Relaxed structures: Pnma PtSi(101) on Pnma Ni2Si(101)

1 cell of PtSi(101) on 1 of Ni2Si(101), with [010] along [010]; the film is strained by +4.7% and +2.5% in the plane and −2.8% along its normal. The learned potential PET-MAD placed the film on the substrate, for up to three pairs of terminations. DFT then relaxed up to 6 Å on each side of the interface, with the rest of the substrate held and the rest of the film rigid, and the same atoms of each slab alone.

The interface (24 Ni, 12 Pt and 24 Si atoms), relaxed in r2SCAN+rVV10:
60
Lattice="3.698 0 0 0 8.5488 0 0 0 35.84" pbc="T T F"
Ni 0.926 1.71 6.69
Si 2.774 5.544 6.904
Ni 2.776 0.118 7.012
Ni 0.925 6.783 7.07
Ni 0.925 4.254 7.314
Si 2.776 2.715 7.401
Si 0.926 0.128 8.336
Ni 2.774 6.991 8.794
Ni 0.925 2.457 9.042
Ni 2.774 4.326 9.092
Si 0.926 5.678 9.239
Ni 2.774 0.793 9.583
Ni 0.924 7.662 10.444
Si 2.774 2.738 10.746
Ni 0.925 4.089 10.934
Ni 2.772 5.996 11.019
Ni 0.924 1.487 11.355
Si 2.774 8.341 11.622
Si 0.923 5.872 12.381
Ni 2.773 4.104 12.683
Ni 0.924 8.178 13.025
Ni 2.772 1.538 13.114
Si 0.923 2.867 13.34
Ni 2.772 6.522 13.567
Ni 0.922 4.867 14.427
Si 2.771 8.496 14.762
Ni 0.922 1.286 15.013
Ni 2.77 3.2 15.051
Ni 0.922 7.242 15.313
Si 2.771 5.481 15.636
Si 0.92 2.993 16.552
Ni 2.77 1.318 16.733
Ni 0.922 5.489 16.995
Ni 2.77 7.269 17.041
Si 0.921 0.025 17.311
Ni 2.768 3.801 17.512
Si 2.765 6.052 18.97
Pt 2.773 0.282 19.121
Pt 0.916 4.48 19.251
Si 2.77 2.669 19.655
Si 0.924 0.538 20.591
Si 0.911 5.545 21.319
Pt 2.753 7.181 21.438
Pt 0.928 2.936 21.472
Pt 0.909 0.556 22.962
Pt 2.778 4.775 22.996
Si 2.767 2.265 23.095
Si 2.774 7.283 23.804
Si 0.925 5.164 24.512
Si 0.92 1.577 25.25
Pt 0.925 7.634 25.344
Pt 2.761 3.265 25.395
Pt 0.913 5.184 26.837
Pt 2.777 0.798 26.898
Si 2.768 6.789 27.036
Si 2.772 3.146 27.798
Si 0.928 1.045 28.661
Pt 0.923 3.513 29.124
Pt 2.744 7.646 29.173
Si 0.901 6.063 29.251

The slab of Pnma Ni2Si(101) alone (24 Ni and 12 Si atoms), relaxed in r2SCAN+rVV10:
36
Lattice="3.698 0 0 0 8.5488 0 0 0 24" pbc="T T F"
Ni 0.926 1.71 6.684
Si 2.774 5.544 6.898
Ni 2.776 0.118 7.006
Ni 0.925 6.783 7.064
Ni 0.925 4.254 7.308
Si 2.776 2.715 7.395
Si 0.926 0.128 8.33
Ni 2.774 6.991 8.788
Ni 0.925 2.457 9.036
Ni 2.774 4.326 9.086
Si 0.926 5.678 9.233
Ni 2.774 0.793 9.577
Ni 0.924 7.662 10.438
Si 2.774 2.738 10.739
Ni 0.925 4.089 10.928
Ni 2.772 5.996 11.013
Ni 0.924 1.487 11.349
Si 2.774 8.341 11.616
Si 0.924 5.86 12.398
Ni 2.774 4.107 12.68
Ni 0.924 8.159 13.006
Ni 2.773 1.52 13.107
Si 0.925 2.866 13.34
Ni 2.773 6.498 13.605
Ni 0.924 4.853 14.433
Si 2.773 8.492 14.775
Ni 0.925 1.291 14.985
Ni 2.773 3.171 15.012
Ni 0.924 7.209 15.282
Si 2.773 5.464 15.722
Ni 2.774 1.336 16.719
Si 0.925 2.929 16.669
Ni 0.924 5.498 17.023
Ni 2.773 7.388 16.984
Si 0.925 0.078 17.184
Ni 2.774 3.894 17.377

The strained slab of Pnma PtSi(101) alone (12 Pt and 12 Si atoms), relaxed in r2SCAN+rVV10:
24
Lattice="3.698 0 0 0 8.5488 0 0 0 24" pbc="T T F"
Si 2.367 6.366 6.887
Pt 0.448 4.825 6.968
Pt 2.633 0.308 7.085
Si 2.787 2.764 7.572
Si 0.793 0.721 8.379
Si 0.854 5.599 9.117
Pt 0.994 3.111 9.261
Pt 2.693 7.189 9.348
Pt 0.793 0.569 10.774
Si 2.693 2.256 10.924
Pt 2.793 4.753 10.871
Si 2.769 7.269 11.654
Si 0.92 5.15 12.363
Si 0.915 1.563 13.1
Pt 2.756 3.251 13.245
Pt 0.92 7.62 13.194
Pt 2.772 0.784 14.748
Pt 0.908 5.17 14.688
Si 2.763 6.775 14.886
Si 2.767 3.132 15.648
Si 0.924 1.031 16.511
Pt 0.918 3.499 16.974
Pt 2.739 7.632 17.024
Si 0.896 6.049 17.102

The interface (24 Ni, 12 Pt and 24 Si atoms), relaxed in r2SCAN+rVV10:
60
Lattice="3.698 0 0 0 8.5488 0 0 0 35.84" pbc="T T F"
Si 0.926 2.954 6.611
Ni 2.775 1.335 6.892
Ni 0.925 5.243 7.209
Ni 2.778 7.258 7.179
Si 0.929 8.526 7.235
Ni 2.774 3.58 7.747
Ni 0.924 1.874 8.644
Si 2.775 5.613 8.694
Ni 0.925 6.948 9.007
Ni 2.773 0.247 9.118
Ni 0.926 4.3 9.493
Si 2.774 2.557 9.801
Si 0.925 0.142 10.484
Ni 2.773 6.946 10.766
Ni 0.923 2.444 11.167
Ni 2.774 4.376 11.204
Si 0.925 5.721 11.374
Ni 2.774 0.786 11.67
Ni 0.922 7.706 12.574
Si 2.77 2.772 12.851
Ni 0.922 4.121 13.06
Ni 2.771 6.051 13.101
Ni 0.921 1.558 13.527
Si 2.77 8.379 13.762
Si 0.922 5.907 14.449
Ni 2.769 4.122 14.824
Ni 0.92 8.201 15.166
Ni 2.766 1.575 15.278
Si 0.917 2.87 15.522
Ni 2.77 6.559 15.613
Ni 0.924 4.886 16.464
Si 2.763 8.459 16.811
Ni 0.903 1.275 17.141
Ni 2.771 3.22 17.355
Si 2.775 5.571 17.601
Ni 0.915 7.23 17.583
Si 0.887 2.648 19.029
Pt 2.717 1.034 19.055
Pt 0.936 5.078 19.146
Si 0.969 7.688 19.802
Si 2.781 5.492 20.664
Si 2.749 1.929 21.306
Pt 2.848 7.934 21.414
Pt 0.871 3.588 21.513
Pt 0.964 1.101 23.008
Pt 2.705 5.471 23.009
Si 0.896 7.156 23.166
Si 0.941 3.605 23.861
Si 2.791 1.486 24.569
Si 2.786 6.448 25.307
Pt 2.791 3.956 25.401
Pt 0.928 8.136 25.452
Pt 2.779 1.506 26.895
Pt 0.944 5.669 26.955
Si 0.936 3.111 27.093
Si 0.94 8.017 27.855
Si 2.794 5.916 28.718
Pt 0.911 3.968 29.231
Pt 2.789 8.384 29.181
Si 2.767 2.385 29.309

The slab of Pnma Ni2Si(101) alone (24 Ni and 12 Si atoms), relaxed in r2SCAN+rVV10:
36
Lattice="3.698 0 0 0 8.5488 0 0 0 25.6" pbc="T T F"
Si 0.926 2.954 7.287
Ni 2.775 1.335 7.568
Ni 0.925 5.243 7.885
Ni 2.778 7.258 7.855
Si 0.929 8.526 7.911
Ni 2.774 3.58 8.423
Ni 0.924 1.874 9.32
Si 2.775 5.613 9.37
Ni 0.925 6.948 9.683
Ni 2.773 0.247 9.795
Ni 0.926 4.3 10.169
Si 2.774 2.557 10.477
Si 0.925 0.142 11.16
Ni 2.773 6.946 11.442
Ni 0.923 2.444 11.843
Ni 2.774 4.376 11.88
Si 0.925 5.721 12.05
Ni 2.774 0.786 12.346
Ni 0.924 7.724 13.242
Si 2.774 2.768 13.526
Ni 0.925 4.138 13.706
Ni 2.774 6.061 13.777
Ni 0.925 1.595 14.259
Si 2.773 8.374 14.448
Si 0.925 5.873 15.154
Ni 2.774 4.105 15.428
Ni 0.924 8.17 15.826
Ni 2.773 1.434 16.044
Ni 2.773 6.582 16.301
Si 0.924 2.801 16.35
Ni 0.924 4.883 17.174
Ni 0.924 1.143 17.837
Ni 2.773 3.244 17.76
Si 2.773 8.437 17.822
Ni 0.924 7.095 18.096
Si 2.773 5.488 18.315

The interface (24 Ni, 12 Pt and 24 Si atoms), relaxed in r2SCAN+rVV10:
60
Lattice="3.698 0 0 0 8.5488 0 0 0 38.4" pbc="T T F"
Ni 2.773 3.513 7.646
Ni 0.927 1.841 8.316
Si 2.774 5.562 8.606
Ni 2.775 0.141 8.715
Ni 0.925 6.814 8.819
Ni 0.925 4.253 9.081
Si 2.776 2.387 9.483
Si 0.926 0.18 10.037
Ni 2.773 6.994 10.512
Ni 2.774 4.328 10.836
Ni 0.925 2.462 10.859
Si 0.926 5.694 10.996
Ni 2.775 0.793 11.345
Ni 0.924 7.696 12.175
Si 2.774 2.76 12.534
Ni 0.925 4.123 12.699
Ni 2.772 6.021 12.775
Ni 0.925 1.52 13.123
Si 2.774 8.341 13.4
Si 0.923 5.902 14.153
Ni 2.772 4.122 14.457
Ni 0.924 8.225 14.793
Ni 2.772 1.556 14.888
Si 0.923 2.866 15.107
Ni 2.771 6.554 15.32
Ni 0.92 4.847 16.197
Si 2.769 8.53 16.553
Ni 0.92 1.324 16.829
Ni 2.769 3.209 16.865
Ni 0.92 7.229 17.019
Si 2.769 5.45 17.373
Si 0.919 3.136 18.388
Ni 2.768 1.393 18.532
Ni 2.768 7.25 18.699
Ni 0.92 5.543 18.751
Si 0.919 0.008 18.995
Si 2.763 5.797 20.489
Pt 0.912 4.037 20.704
Pt 2.766 0.147 20.789
Si 2.762 2.487 21.216
Si 0.917 0.33 22.219
Si 0.907 5.268 22.788
Pt 2.752 6.879 22.946
Pt 0.918 2.759 23.112
Pt 0.908 0.313 24.552
Pt 2.769 4.578 24.584
Si 2.762 2.055 24.664
Si 2.765 7.063 25.366
Si 0.917 4.944 26.074
Si 0.912 1.358 26.811
Pt 0.917 7.415 26.905
Pt 2.753 3.046 26.956
Pt 0.905 4.964 28.399
Pt 2.768 0.579 28.46
Si 2.76 6.57 28.598
Si 2.764 2.926 29.36
Si 0.92 0.825 30.223
Pt 0.915 3.294 30.686
Pt 2.735 7.426 30.735
Si 0.893 5.843 30.813

The slab of Pnma Ni2Si(101) alone (24 Ni and 12 Si atoms), relaxed in r2SCAN+rVV10:
36
Lattice="3.698 0 0 0 8.5488 0 0 0 25.6" pbc="T T F"
Ni 2.773 3.513 7.2
Ni 0.927 1.841 7.87
Si 2.774 5.562 8.159
Ni 2.775 0.141 8.269
Ni 0.925 6.814 8.373
Ni 0.925 4.253 8.635
Si 2.776 2.387 9.037
Si 0.926 0.18 9.591
Ni 2.773 6.994 10.066
Ni 0.925 2.462 10.412
Ni 2.774 4.328 10.389
Si 0.926 5.694 10.55
Ni 2.775 0.793 10.898
Ni 0.924 7.696 11.729
Si 2.774 2.76 12.088
Ni 0.925 4.123 12.252
Ni 2.772 6.021 12.329
Ni 0.925 1.52 12.677
Si 2.774 8.341 12.954
Si 0.924 5.919 13.665
Ni 2.774 4.123 14.013
Ni 0.924 8.198 14.346
Ni 2.773 1.55 14.471
Si 0.924 2.876 14.684
Ni 2.773 6.551 14.869
Ni 0.924 4.888 15.651
Si 2.773 8.475 16.103
Ni 0.924 1.262 16.292
Ni 2.773 3.29 16.486
Ni 0.924 7.171 16.668
Si 2.773 5.572 16.949
Ni 2.773 1.38 18.017
Si 0.924 2.863 17.962
Ni 0.924 5.081 18.132
Ni 2.773 7.435 18.293
Si 0.924 0.144 18.516
